Relaxed surfaces of Tb2Ni2O7 (Fd-3m)

Miller indices refer to the conventional cell with roughly a = 9.8 Å. A slab's termination, or an adsorbate's site, needn't be the most stable one. Unless it was free, the lattice is the bulk crystal's, which may come from another functional.

A (110) slab (12 Ni, 42 O and 12 Tb atoms), relaxed in r2SCAN:
66
Lattice="6.9611 0 0 0 9.8445 0 0 0 25.8216" pbc="T T F"
O 4.558 4.055 7.817
O 5.884 4.055 7.817
Tb 5.221 6.495 7.758
O 0.391 6.008 8.004
O 3.09 6.008 8.004
Ni 1.74 6.986 8.386
O 5.221 8.416 8.921
O 1.74 1.197 9.25
O 1.74 4.164 9.397
O 5.221 1.564 9.504
Ni 0.026 4.911 9.522
Ni 3.454 4.911 9.522
O 1.74 8.307 9.485
Tb 3.529 0.117 9.602
Tb 6.913 0.117 9.602
O 5.221 5.649 9.683
O 3.793 3.7 10.87
O 6.649 3.7 10.87
O 0.357 6.252 10.882
O 3.124 6.252 10.882
Tb 1.74 2.547 11.026
Tb 5.221 7.459 11.134
Ni 5.221 2.46 11.187
Ni 1.74 7.477 11.24
O 3.778 1.292 11.527
O 6.663 1.292 11.527
O 0.28 8.69 11.506
O 3.2 8.69 11.506
Ni 3.482 0.065 12.911
Ni 6.96 0.065 12.911
O 1.74 0.797 12.911
O 5.221 3.29 12.911
O 1.74 3.678 12.911
Tb 3.483 4.945 12.911
Tb 6.959 4.945 12.911
O 5.221 6.272 12.911
O 1.74 6.666 12.911
O 5.221 9.164 12.911
O 3.778 1.292 14.295
O 6.663 1.292 14.295
O 0.28 8.69 14.316
O 3.2 8.69 14.316
Ni 5.221 2.46 14.634
Ni 1.74 7.477 14.581
Tb 5.221 7.459 14.688
Tb 1.74 2.547 14.795
O 0.357 6.252 14.94
O 3.124 6.252 14.94
O 3.793 3.7 14.952
O 6.649 3.7 14.952
O 5.221 5.649 16.138
Tb 3.529 0.117 16.219
Tb 6.913 0.117 16.219
O 5.221 1.564 16.317
Ni 0.026 4.911 16.299
Ni 3.454 4.911 16.299
O 1.74 8.307 16.337
O 1.74 4.164 16.424
O 1.74 1.197 16.572
O 5.221 8.416 16.901
Ni 1.74 6.986 17.436
O 0.391 6.008 17.817
O 3.09 6.008 17.817
O 4.558 4.055 18.005
O 5.884 4.055 18.005
Tb 5.221 6.495 18.064

A (110) slab (12 Ni, 42 O and 12 Tb atoms), relaxed in r2SCAN with the first 22 atoms held:
66
Lattice="6.9611 0 0 0 9.8445 0 0 0 24.4094" pbc="T T F"
O 3.809 1.231 11.171
O 6.633 1.231 11.171
O 0.328 8.614 11.171
O 3.153 8.614 11.171
Tb 1.74 2.461 11.499
Ni 5.221 2.461 11.499
Ni 1.74 7.383 11.499
Tb 5.221 7.383 11.499
O 3.809 3.692 11.827
O 6.633 3.692 11.827
O 0.328 6.153 11.827
O 3.153 6.153 11.827
Tb 0 0 13.239
Tb 3.481 0 13.239
O 1.74 1.231 13.239
O 5.221 1.694 13.239
O 1.74 4.156 13.239
Ni 0 4.922 13.239
Ni 3.481 4.922 13.239
O 5.221 5.689 13.239
O 1.74 8.15 13.239
O 5.221 8.614 13.239
O 3.797 3.455 7.715
O 6.645 3.455 7.715
O 0.316 6.389 7.715
O 3.164 6.389 7.715
Tb 1.74 2.159 8.013
Tb 5.221 7.685 8.013
Ni 5.221 2.411 8.262
Ni 1.74 7.433 8.262
O 3.851 1.181 8.409
O 6.591 1.181 8.409
O 0.37 8.664 8.409
O 3.11 8.664 8.409
Tb 0 4.922 9.458
Tb 3.481 4.922 9.458
O 1.74 3.578 9.593
O 5.221 6.266 9.593
Ni 0 0 9.779
Ni 3.481 0 9.779
O 1.74 0.755 9.785
O 5.221 3.292 9.813
O 1.74 6.553 9.813
O 5.221 9.089 9.785
O 3.779 3.703 14.636
O 6.663 3.703 14.636
O 0.298 6.141 14.636
O 3.182 6.141 14.636
Ni 5.221 2.559 14.965
Ni 1.74 7.285 14.965
Tb 1.74 2.467 15.126
Tb 5.221 7.377 15.126
O 3.783 1.32 15.271
O 6.658 1.32 15.271
O 0.303 8.524 15.271
O 3.178 8.524 15.271
Ni 0 0 16.435
Ni 3.481 0 16.435
O 5.221 3.332 16.641
Tb 0 4.922 16.6
Tb 3.481 4.922 16.6
O 1.74 6.513 16.641
O 1.74 0.445 16.757
O 5.221 9.4 16.757
O 1.74 3.645 16.923
O 5.221 6.2 16.923

A (111) slab (8 Ni, 28 O and 8 Tb atoms), relaxed in r2SCAN with the first 19 atoms held:
44
Lattice="6.9611 0 0 -3.4805 6.0285 0 0 0 25.3265" pbc="T T F"
O 5.221 1.005 10.264
Tb 0 0 10.974
Tb 3.481 0 10.974
Tb -1.74 3.014 10.974
Ni 1.74 3.014 10.974
O -1.74 5.024 11.685
O 0.328 2.199 11.953
O 3.153 2.199 11.953
O 1.74 4.645 11.953
O 3.809 0.189 13.374
O 6.633 0.189 13.374
O 5.221 2.635 13.374
Ni 0 2.009 13.816
Ni 3.481 2.009 13.816
Tb -1.74 5.024 13.816
Ni 1.74 5.024 13.816
O 1.74 1.384 14.259
O 0.328 3.83 14.259
O 3.153 3.83 14.259
O 0.366 2.221 7.805
O 3.115 2.221 7.805
O 1.74 4.602 7.805
Tb 5.221 1.005 8.071
Ni 1.74 1.089 8.273
Ni 0.073 3.977 8.273
Ni 3.408 3.977 8.273
O -1.74 3.358 8.486
O -3.183 5.857 8.486
O -0.298 5.857 8.486
O 1.74 1.369 10.067
O 0.315 3.837 10.067
O 3.165 3.837 10.067
O -0.3 1.836 15.618
O 3.78 1.836 15.618
O 1.74 5.37 15.618
O -1.74 5.024 15.967
Ni 5.221 1.005 16.565
Tb 1.74 1.052 16.693
Tb 0.041 3.995 16.693
Tb 3.439 3.995 16.693
O 3.804 0.187 17.463
O 6.638 0.187 17.463
O 5.221 2.641 17.463
O 1.74 3.014 17.567

A (331) slab (20 Ni, 70 O and 20 Tb atoms), relaxed in r2SCAN with the first 44 atoms held:
110
Lattice="6.9611 0 0 3.4805 15.1713 0 0 0 27.4498" pbc="T T F"
O 3.809 2.32 11.642
O 6.633 2.32 11.642
Tb 1.74 3.593 11.679
Ni 5.221 3.593 11.679
O 3.809 4.866 11.716
O 6.633 4.866 11.716
Tb 3.481 11.179 11.679
Tb 6.961 11.179 11.679
O 5.221 9.981 11.962
O 8.701 9.53 12.068
O 3.809 15.096 12.207
O 6.633 15.096 12.207
O 5.221 7.134 12.633
Ni 3.481 6.388 12.809
Ni 6.961 6.388 12.809
Ni 5.221 13.974 12.809
Tb 8.701 13.974 12.809
O 1.74 5.642 12.984
O 3.809 12.851 13.41
O 6.633 12.851 13.41
O 5.221 3.246 13.549
O 1.74 2.795 13.655
Tb 3.481 1.597 13.938
Tb 6.961 1.597 13.938
O 3.153 7.91 13.901
O 7.289 7.91 13.901
Tb 5.221 9.183 13.938
Ni 8.701 9.183 13.938
O 3.153 10.456 13.975
O 7.289 10.456 13.975
O 5.221 0.399 14.22
O 5.221 15.119 14.327
O 3.809 5.514 14.465
O 6.633 5.514 14.465
O 8.701 12.724 14.891
Tb 1.74 4.392 15.067
Ni 5.221 4.392 15.067
Ni 3.481 11.977 15.067
Ni 6.961 11.977 15.067
O 5.221 11.231 15.243
O 3.809 3.269 15.669
O 6.633 3.269 15.669
O 8.701 8.836 15.808
O 5.221 8.384 15.914
O 3.797 3.794 7.828
O 6.645 3.794 7.828
Tb 1.74 2.548 8.364
Ni 5.221 2.86 8.562
O 3.85 1.673 8.965
O 6.591 1.673 8.965
O 5.221 6.806 8.952
O 1.74 7.091 9.141
Tb 3.479 5.616 9.343
Tb 6.963 5.616 9.343
Tb 8.701 13.42 9.373
O 3.803 12.13 9.452
O 6.639 12.13 9.452
O 3.846 14.503 9.497
O 6.596 14.503 9.497
O 1.74 4.237 9.605
Ni 5.221 13.249 9.676
O 5.221 4.012 9.902
O 3.168 9.383 10.087
O 7.274 9.383 10.087
O 1.74 1.538 10.398
Tb 5.221 8.33 10.475
Ni 3.483 0.802 10.556
Ni 6.958 0.802 10.556
Ni 8.701 8.324 10.606
O 5.221 0.066 10.737
O 3.181 7.2 11.187
O 7.261 7.2 11.187
O 8.701 12.466 11.252
O 5.221 12.803 11.392
Tb 3.439 7.211 16.118
Tb 7.003 7.211 16.118
O 3.786 13.503 16.137
O 6.656 13.503 16.137
Ni 5.221 14.728 16.214
O 0.314 0.865 16.256
O 3.166 0.865 16.256
Tb 8.701 14.845 16.35
O 5.221 5.548 16.526
O 1.74 5.9 16.666
O 3.194 11.094 16.704
O 7.248 11.094 16.704
Ni 3.541 2.428 17.23
Ni 6.9 2.428 17.23
O 1.74 3.068 17.271
Ni 8.701 10.058 17.295
O 5.221 1.749 17.424
Tb 5.221 9.982 17.526
O 3.17 8.89 17.871
O 7.272 8.89 17.871
O 5.221 14.327 18.025
Ni 5.221 5.028 18.272
Tb 3.488 12.756 18.309
Tb 6.954 12.756 18.309
O 3.844 3.829 18.35
O 6.597 3.829 18.35
O 8.701 14.05 18.371
O 3.776 6.197 18.549
O 6.666 6.197 18.549
Tb 1.74 4.994 18.58
O 8.701 11.199 18.732
O 5.221 11.581 18.952
Ni 3.481 7.809 19.264
Ni 6.961 7.809 19.264
O 5.221 8.335 19.472
O 1.74 7.354 19.689

A (211) slab (24 Ni, 84 O and 24 Tb atoms), relaxed in r2SCAN:
132
Lattice="6.9611 0 0 0 17.0511 0 0 0 27.437" pbc="T T F"
O 0.288 16.996 7.541
O 2.999 0.272 7.665
O 1.73 14.711 7.851
O 2.928 14.13 8.054
Tb 4.142 11.867 8.197
O 4.749 1.978 8.321
O 1.756 6.564 8.441
O 2.342 10.778 8.371
O 5.215 6.741 8.53
Tb 5.264 16.774 8.476
Ni 3.037 1.81 8.604
Ni 1.642 16.451 8.558
Tb 1.769 8.655 8.835
Ni 5.207 8.422 9.151
O 5.202 10.251 9.195
O 5.154 14.474 9.161
O 3.059 3.415 9.487
O 0.334 3.47 9.532
Tb 0.057 5.736 9.606
Tb 3.417 5.764 9.64
O 0.245 15.943 9.703
O 3.067 16.005 9.721
O 6.838 8.208 9.85
O 3.605 8.14 9.89
O 6.496 12.361 9.862
Ni 6.816 14.175 9.938
Ni 3.425 14.251 9.911
O 1.919 1.231 9.955
O 3.746 12.392 10.159
O 1.648 13.762 10.441
O 5.227 0.598 10.502
Tb 5.358 2.817 10.456
Tb 1.579 11.46 10.506
O 5.202 4.975 10.619
Ni 1.703 2.985 10.725
Ni 5.215 11.33 10.809
O 1.723 4.792 11.092
O 1.73 9.07 11.133
O 6.629 10.404 11.532
O 3.811 10.363 11.567
Tb 3.453 0.125 11.69
Ni 3.441 8.536 11.729
Ni 0.014 8.55 11.706
O 6.572 14.634 11.677
O 3.784 14.681 11.667
O 0.327 6.682 11.849
Tb 6.832 17.032 11.802
O 0.339 2.335 11.873
O 3.141 2.426 11.89
O 3.12 6.669 11.872
O 5.208 8.029 12.253
O 5.223 12.341 12.422
O 1.706 12.052 12.603
Tb 5.219 5.587 12.674
Ni 1.718 5.693 12.692
O 1.716 16.392 12.699
Tb 1.752 14.222 12.792
Ni 5.173 14.21 12.802
O 5.219 3.236 13.045
O 5.166 16.092 13.121
O 0.31 4.69 13.503
O 3.136 4.708 13.495
O 3.159 8.943 13.504
O 0.28 8.984 13.486
Ni 6.95 2.83 13.721
Ni 3.47 2.854 13.716
Tb 3.462 11.342 13.675
Tb 6.942 11.393 13.762
O 3.791 0.993 13.934
O 6.616 0.976 13.942
O 6.64 13.792 13.933
O 3.76 13.751 13.951
O 1.685 6.643 14.316
O 1.739 2.448 14.392
Ni 1.693 8.525 14.635
Tb 5.233 8.512 14.645
O 5.197 6.343 14.738
Ni 5.198 17.042 14.745
Tb 1.738 0.096 14.763
O 5.187 10.683 14.834
O 1.743 10.394 15.015
O 1.727 14.706 15.184
O 6.622 3.258 15.547
O 3.82 3.348 15.564
Tb 3.351 5.703 15.635
O 3.807 16.053 15.588
O 6.6 16.066 15.565
Tb 6.934 5.558 15.747
Ni 3.495 14.184 15.731
Ni 6.922 14.199 15.708
O 0.303 8.054 15.77
O 3.092 8.101 15.76
O 3.148 12.331 15.905
O 0.331 12.372 15.87
O 5.204 0.892 16.345
O 5.21 13.665 16.304
Ni 1.735 11.405 16.628
Ni 5.184 2.699 16.712
O 1.721 0.708 16.818
O 1.747 5.086 16.935
Tb 5.06 11.275 16.931
Tb 1.877 2.867 16.981
O 5.129 8.973 16.996
O 0.266 10.343 17.277
O 5.4 4.452 17.482
Ni 6.906 8.484 17.526
Ni 3.336 8.56 17.499
O 0.125 14.595 17.547
O 3.016 10.374 17.575
O 3.357 14.527 17.587
O 6.547 6.73 17.716
O 3.726 6.791 17.734
Tb 3.537 16.999 17.831
Tb 6.898 16.971 17.797
O 3.815 2.214 17.905
O 6.54 2.269 17.95
O 1.722 12.484 18.242
O 1.674 8.26 18.276
Ni 1.727 14.312 18.286
Tb 5.25 14.08 18.602
Ni 6.517 3.874 18.833
Ni 5.123 6.283 18.879
O 1.734 15.994 18.907
Tb 1.783 5.961 18.961
O 5.236 16.171 18.996
O 1.269 3.705 19.116
O 5.823 11.957 19.066
Tb 0.661 10.868 19.239
O 6.409 8.605 19.383
O 5.211 8.023 19.586
O 6.479 5.412 19.772
O 3.769 5.739 19.896
